Relaxed structures: LiInTe2

A uniaxial stress strained LiInTe2 along [11-20]. Positive strain is tensile. The atoms and the rest of the lattice relaxed, so that the only stress is the imposed one.

LiInTe2 (P-3m1), relaxed in HSE06 (our DFT code):
{"group": "P-3m1", "cell": {"a": 4.231, "c": 6.942}, "sites": [["In", "1b", 0, 0, 0.5], ["Li", "1a", 0, 0, 0], ["Te", "2d", "1/3", "2/3", 0.2541]]}

LiInTe2 (P-3m1), relaxed in LDA (GPAW):
{"group": "P-3m1", "cell": {"a": 4.159, "c": 6.729}, "sites": [["In", "1b", 0, 0, 0.5], ["Li", "1a", 0, 0, 0], ["Te", "2d", "1/3", "2/3", 0.2471]]}

LiInTe2 (P-3m1), relaxed in r2SCAN+rVV10 (our DFT code):
{"group": "P-3m1", "cell": {"a": 4.224, "c": 6.936}, "sites": [["In", "1b", 0, 0, 0.5], ["Li", "1a", 0, 0, 0], ["Te", "2d", "1/3", "2/3", 0.2524]]}

LiInTe2 (P-3m1), relaxed in MS1 (VASP):
{"group": "P-3m1", "cell": {"a": 4.244, "c": 6.926}, "sites": [["In", "1b", 0, 0, 0.5], ["Li", "1a", 0, 0, 0], ["Te", "2d", "1/3", "2/3", 0.2528]]}

LiInTe2 (P-3m1), relaxed in SOGGA11-X (VASP):
{"group": "P-3m1", "cell": {"a": 4.256, "c": 7.028}, "sites": [["In", "1b", 0, 0, 0.5], ["Li", "1a", 0, 0, 0], ["Te", "2d", "1/3", "2/3", 0.2587]]}

LiInTe2 (P-3m1), -1.5% uniaxial strain along [11-20], relaxed in HSE06 (our DFT code):
{"group": "C2/m", "cell": {"a": 7.375, "b": 4.168, "c": 6.961, "beta": 90.23}, "sites": [["In", "2c", 0, 0, 0.5], ["Li", "2a", 0, 0, 0], ["Te", "4i", 0.167, 0.5, 0.746]]}

LiInTe2 (P-3m1), -1.5% uniaxial strain along [11-20], relaxed in PBEsol (our DFT code):
{"group": "C2/m", "cell": {"a": 7.329, "b": 4.143, "c": 6.856, "beta": 90.17}, "sites": [["In", "2c", 0, 0, 0.5], ["Li", "2a", 0, 0, 0], ["Te", "4i", 0.1675, 0.5, 0.7515]]}

LiInTe2 (P-3m1), -1.5% uniaxial strain along [11-20], relaxed in r2SCAN (our DFT code):
{"group": "C2/m", "cell": {"a": 7.405, "b": 4.185, "c": 7.021, "beta": 90.17}, "sites": [["In", "2c", 0, 0, 0.5], ["Li", "2a", 0, 0, 0], ["Te", "4i", 0.1669, 0.5, 0.7453]]}

LiInTe2 (P-3m1), -1.5% uniaxial strain along [11-20], relaxed in LDA (GPAW):
{"group": "C2/m", "cell": {"a": 7.246, "b": 4.097, "c": 6.753, "beta": 90.17}, "sites": [["In", "2c", 0, 0, 0.5], ["Li", "2a", 0, 0, 0], ["Te", "4i", 0.1676, 0.5, 0.7529]]}

LiInTe2 (P-3m1), -1.5% uniaxial strain along [11-20], relaxed in r2SCAN+rVV10 (our DFT code):
{"group": "C2/m", "cell": {"a": 7.359, "b": 4.161, "c": 6.956, "beta": 90.16}, "sites": [["In", "2c", 0, 0, 0.5], ["Li", "2a", 0, 0, 0], ["Te", "4i", 0.1671, 0.5, 0.7477]]}

LiInTe2 (P-3m1), -1.5% uniaxial strain along [11-20], relaxed in MS1 (VASP):
{"group": "C2/m", "cell": {"a": 7.398, "b": 4.18, "c": 6.947, "beta": 90.22}, "sites": [["In", "2c", 0, 0, 0.5], ["Li", "2a", 0, 0, 0], ["Te", "4i", 0.167, 0.5, 0.7473]]}

LiInTe2 (P-3m1), -0.75% uniaxial strain along [11-20], relaxed in HSE06 (our DFT code):
{"group": "C2/m", "cell": {"a": 7.352, "b": 4.199, "c": 6.952, "beta": 90.14}, "sites": [["In", "2c", 0, 0, 0.5], ["Li", "2a", 0, 0, 0], ["Te", "4i", 0.1668, 0.5, 0.7459]]}

LiInTe2 (P-3m1), -0.75% uniaxial strain along [11-20], relaxed in PBEsol (our DFT code):
{"group": "C2/m", "cell": {"a": 7.307, "b": 4.175, "c": 6.844, "beta": 90.1}, "sites": [["In", "2c", 0, 0, 0.5], ["Li", "2a", 0, 0, 0], ["Te", "4i", 0.1671, 0.5, 0.7515]]}

LiInTe2 (P-3m1), -0.75% uniaxial strain along [11-20], relaxed in r2SCAN (our DFT code):
{"group": "C2/m", "cell": {"a": 7.383, "b": 4.217, "c": 7.011, "beta": 90.1}, "sites": [["In", "2c", 0, 0, 0.5], ["Li", "2a", 0, 0, 0], ["Te", "4i", 0.1668, 0.5, 0.7453]]}

LiInTe2 (P-3m1), -0.75% uniaxial strain along [11-20], relaxed in LDA (GPAW):
{"group": "C2/m", "cell": {"a": 7.225, "b": 4.128, "c": 6.741, "beta": 90.11}, "sites": [["In", "2c", 0, 0, 0.5], ["Li", "2a", 0, 0, 0], ["Te", "4i", 0.1671, 0.5, 0.7529]]}

LiInTe2 (P-3m1), -0.75% uniaxial strain along [11-20], relaxed in r2SCAN+rVV10 (our DFT code):
{"group": "C2/m", "cell": {"a": 7.338, "b": 4.192, "c": 6.946, "beta": 90.09}, "sites": [["In", "2c", 0, 0, 0.5], ["Li", "2a", 0, 0, 0], ["Te", "4i", 0.1669, 0.5, 0.7476]]}

LiInTe2 (P-3m1), -0.75% uniaxial strain along [11-20], relaxed in MS1 (VASP):
{"group": "C2/m", "cell": {"a": 7.373, "b": 4.212, "c": 6.937, "beta": 90.15}, "sites": [["In", "2c", 0, 0, 0.5], ["Li", "2a", 0, 0, 0], ["Te", "4i", 0.1669, 0.5, 0.7473]]}

LiInTe2 (P-3m1), +0.75% uniaxial strain along [11-20], relaxed in HSE06 (our DFT code):
{"group": "C2/m", "cell": {"a": 7.305, "b": 4.263, "c": 6.933, "beta": 90.18}, "sites": [["In", "2c", 0, 0, 0.5], ["Li", "2a", 0, 0, 0], ["Te", "4i", 0.1665, 0.5, 0.2542]]}

LiInTe2 (P-3m1), +0.75% uniaxial strain along [11-20], relaxed in PBEsol (our DFT code):
{"group": "C2/m", "cell": {"a": 7.263, "b": 4.238, "c": 6.821, "beta": 90.14}, "sites": [["In", "2c", 0, 0, 0.5], ["Li", "2a", 0, 0, 0], ["Te", "4i", 0.1662, 0.5, 0.2485]]}

LiInTe2 (P-3m1), +0.75% uniaxial strain along [11-20], relaxed in r2SCAN (our DFT code):
{"group": "C2/m", "cell": {"a": 7.336, "b": 4.281, "c": 6.992, "beta": 90.14}, "sites": [["In", "2c", 0, 0, 0.5], ["Li", "2a", 0, 0, 0], ["Te", "4i", 0.1665, 0.5, 0.2548]]}

LiInTe2 (P-3m1), +0.75% uniaxial strain along [11-20], relaxed in LDA (GPAW):
{"group": "C2/m", "cell": {"a": 7.182, "b": 4.19, "c": 6.717, "beta": 90.14}, "sites": [["In", "2c", 0, 0, 0.5], ["Li", "2a", 0, 0, 0], ["Te", "4i", 0.1662, 0.5, 0.2471]]}

LiInTe2 (P-3m1), +0.75% uniaxial strain along [11-20], relaxed in r2SCAN+rVV10 (our DFT code):
{"group": "C2/m", "cell": {"a": 7.294, "b": 4.256, "c": 6.926, "beta": 90.12}, "sites": [["In", "2c", 0, 0, 0.5], ["Li", "2a", 0, 0, 0], ["Te", "4i", 0.1664, 0.5, 0.2524]]}

LiInTe2 (P-3m1), +0.75% uniaxial strain along [11-20], relaxed in MS1 (VASP):
{"group": "C2/m", "cell": {"a": 7.327, "b": 4.276, "c": 6.914, "beta": 90.21}, "sites": [["In", "2c", 0, 0, 0.5], ["Li", "2a", 0, 0, 0], ["Te", "4i", 0.1664, 0.5, 0.2527]]}

LiInTe2 (P-3m1), +1.5% uniaxial strain along [11-20], relaxed in HSE06 (our DFT code):
{"group": "C2/m", "cell": {"a": 7.281, "b": 4.295, "c": 6.924, "beta": 90.43}, "sites": [["In", "2c", 0, 0, 0.5], ["Li", "2a", 0, 0, 0], ["Te", "4i", 0.1663, 0.5, 0.2542]]}

LiInTe2 (P-3m1), +1.5% uniaxial strain along [11-20], relaxed in PBEsol (our DFT code):
{"group": "C2/m", "cell": {"a": 7.241, "b": 4.269, "c": 6.809, "beta": 90.32}, "sites": [["In", "2c", 0, 0, 0.5], ["Li", "2a", 0, 0, 0], ["Te", "4i", 0.1658, 0.5, 0.2484]]}

LiInTe2 (P-3m1), +1.5% uniaxial strain along [11-20], relaxed in r2SCAN (our DFT code):
{"group": "C2/m", "cell": {"a": 7.313, "b": 4.313, "c": 6.983, "beta": 90.32}, "sites": [["In", "2c", 0, 0, 0.5], ["Li", "2a", 0, 0, 0], ["Te", "4i", 0.1664, 0.5, 0.2549]]}

LiInTe2 (P-3m1), +1.5% uniaxial strain along [11-20], relaxed in LDA (GPAW):
{"group": "C2/m", "cell": {"a": 7.16, "b": 4.222, "c": 6.704, "beta": 90.31}, "sites": [["In", "2c", 0, 0, 0.5], ["Li", "2a", 0, 0, 0], ["Te", "4i", 0.1657, 0.5, 0.247]]}

LiInTe2 (P-3m1), +1.5% uniaxial strain along [11-20], relaxed in r2SCAN+rVV10 (our DFT code):
{"group": "C2/m", "cell": {"a": 7.271, "b": 4.287, "c": 6.916, "beta": 90.28}, "sites": [["In", "2c", 0, 0, 0.5], ["Li", "2a", 0, 0, 0], ["Te", "4i", 0.1662, 0.5, 0.2525]]}

LiInTe2 (P-3m1), +1.5% uniaxial strain along [11-20], relaxed in MS1 (VASP):
{"group": "C2/m", "cell": {"a": 7.306, "b": 4.307, "c": 6.902, "beta": 90.43}, "sites": [["In", "2c", 0, 0, 0.5], ["Li", "2a", 0, 0, 0], ["Te", "4i", 0.1662, 0.5, 0.2527]]}

LiInTe2 (P-3m1), +1.5% uniaxial strain along [11-20], relaxed in SOGGA11-X (VASP):
{"group": "C2/m", "cell": {"a": 7.319, "b": 4.319, "c": 7.016, "beta": 90.53}, "sites": [["In", "2c", 0, 0, 0.5], ["Li", "2a", 0, 0, 0], ["Te", "4i", 0.1672, 0.5, 0.2589]]}

LiInTe2 (P-3m1), +1.5% uniaxial strain along [11-20], other dimensions held, relaxed in HSE06 (our DFT code):
{"group": "C2/m", "cell": {"a": 7.329, "b": 4.295, "c": 6.942, "beta": 90.0}, "sites": [["In", "2c", 0, 0, 0.5], ["Li", "2a", 0, 0, 0], ["Te", "4i", 0.1669, 0.5, 0.7448]]}

LiInTe2 (P-3m1), +1.5% uniaxial strain along [11-20], other dimensions held, relaxed in PBEsol (our DFT code):
{"group": "C2/m", "cell": {"a": 7.286, "b": 4.269, "c": 6.832, "beta": 90.0}, "sites": [["In", "2c", 0, 0, 0.5], ["Li", "2a", 0, 0, 0], ["Te", "4i", 0.1663, 0.5, 0.7505]]}

LiInTe2 (P-3m1), +1.5% uniaxial strain along [11-20], other dimensions held, relaxed in r2SCAN (our DFT code):
{"group": "C2/m", "cell": {"a": 7.36, "b": 4.313, "c": 7.002, "beta": 90.0}, "sites": [["In", "2c", 0, 0, 0.5], ["Li", "2a", 0, 0, 0], ["Te", "4i", 0.1669, 0.5, 0.7442]]}

LiInTe2 (P-3m1), +1.5% uniaxial strain along [11-20], other dimensions held, relaxed in LDA (GPAW):
{"group": "C2/m", "cell": {"a": 7.204, "b": 4.222, "c": 6.729, "beta": 90.0}, "sites": [["In", "2c", 0, 0, 0.5], ["Li", "2a", 0, 0, 0], ["Te", "4i", 0.1663, 0.5, 0.7519]]}

LiInTe2 (P-3m1), +1.5% uniaxial strain along [11-20], other dimensions held, relaxed in r2SCAN+rVV10 (our DFT code):
{"group": "C2/m", "cell": {"a": 7.316, "b": 4.287, "c": 6.935, "beta": 90.0}, "sites": [["In", "2c", 0, 0, 0.5], ["Li", "2a", 0, 0, 0], ["Te", "4i", 0.1666, 0.5, 0.7466]]}

LiInTe2 (P-3m1), +1.5% uniaxial strain along [11-20], other dimensions held, relaxed in MS1 (VASP):
{"group": "C2/m", "cell": {"a": 7.35, "b": 4.307, "c": 6.926, "beta": 90.0}, "sites": [["In", "2c", 0, 0, 0.5], ["Li", "2a", 0, 0, 0], ["Te", "4i", 0.1668, 0.5, 0.7462]]}
